Relaxed structures from a DFT study of gaseous Ta(NEt2)2; name: bis(diethylamido)tantalum

They can include metastable forms and fragments. An ion may have rearranged or come apart. Learned potentials proposed many of the starting structures.

The neutral form of Ta(NEt2)2 (8 C, 20 H, 2 N and 1 Ta atoms, doublet), relaxed in ωB97X-D3(BJ):
31
pbc="F F F"
Ta 0.798 0.602 0.004
C -0.464 -2.561 -2.43
C -0.287 -2.218 -0.952
N 0.724 -1.209 -0.704
C 2.104 -1.529 -1.065
C 2.712 -2.697 -0.292
H -1.295 -3.272 -2.563
H 0.439 -3.026 -2.856
H -0.686 -1.652 -3.011
H -0.06 -3.137 -0.379
H -1.235 -1.831 -0.548
H 2.204 -1.686 -2.154
H 2.724 -0.62 -0.863
H 3.774 -2.827 -0.556
H 2.638 -2.522 0.792
H 2.194 -3.64 -0.521
C 0.199 3.437 2.465
C 0.179 3.058 0.986
N -0.554 1.833 0.674
C -1.987 1.882 0.869
C -2.659 0.596 0.413
H -0.813 3.657 2.836
H 0.611 2.612 3.068
H 0.817 4.334 2.629
H 1.237 2.919 0.652
H -0.199 3.896 0.37
H -2.223 2.059 1.935
H -2.402 2.743 0.31
H -3.749 0.657 0.555
H -2.284 -0.264 0.99
H -2.458 0.407 -0.654

The cation of Ta(NEt2)2 (8 C, 20 H, 2 N and 1 Ta atoms, charge +1, singlet), relaxed in ωB97X-D3(BJ):
31
pbc="F F F"
Ta -0.042 0.896 0.74
C 0.203 3.316 -0.318
C 0.464 2.452 -1.549
N 0.384 1.052 -1.127
C 0.648 0.057 -2.17
C -0.525 -0.128 -3.127
H -0.812 3.139 0.108
H 0.237 4.392 -0.533
H 0.968 3.152 0.475
H -0.283 2.671 -2.329
H 1.461 2.669 -1.967
H 1.555 0.363 -2.72
H 0.893 -0.895 -1.677
H -0.285 -0.896 -3.877
H -1.428 -0.447 -2.583
H -0.763 0.8 -3.668
C -0.372 0.302 3.303
C -0.527 -1.083 2.679
N -0.39 -0.928 1.23
C -0.551 -2.154 0.441
C 0.674 -3.06 0.495
H -0.455 0.292 4.398
H 0.631 0.743 3.095
H -1.162 1.006 2.956
H -1.515 -1.507 2.927
H 0.241 -1.765 3.077
H -1.446 -2.686 0.807
H -0.767 -1.863 -0.597
H 1.566 -2.536 0.117
H 0.887 -3.403 1.518
H 0.511 -3.955 -0.125

The anion of Ta(NEt2)2 (8 C, 20 H, 2 N and 1 Ta atoms, charge -1, triplet), relaxed in ωB97X-D3(BJ):
31
pbc="F F F"
Ta 0.716 0.49 0.179
C 0.211 -2.54 -2.79
C -0.146 -2.196 -1.338
N 0.8 -1.332 -0.683
C 2.143 -1.844 -0.481
C 2.242 -3.073 0.428
H -0.588 -3.141 -3.26
H 1.146 -3.121 -2.854
H 0.348 -1.614 -3.371
H -0.299 -3.143 -0.775
H -1.119 -1.676 -1.325
H 2.66 -2.051 -1.442
H 2.735 -1.022 -0.014
H 3.297 -3.351 0.599
H 1.774 -2.854 1.401
H 1.732 -3.948 -0.009
C -0.402 4.162 0.047
C 0.172 3.088 0.977
N -0.549 1.831 0.997
C -1.882 1.883 1.531
C -2.495 0.493 1.65
H -0.469 3.768 -0.979
H -1.411 4.478 0.362
H 0.243 5.059 0.038
H 0.28 3.502 2.004
H 1.215 2.868 0.642
H -1.873 2.367 2.534
H -2.552 2.511 0.904
H -3.514 0.545 2.072
H -1.87 -0.148 2.293
H -2.546 0.01 0.661
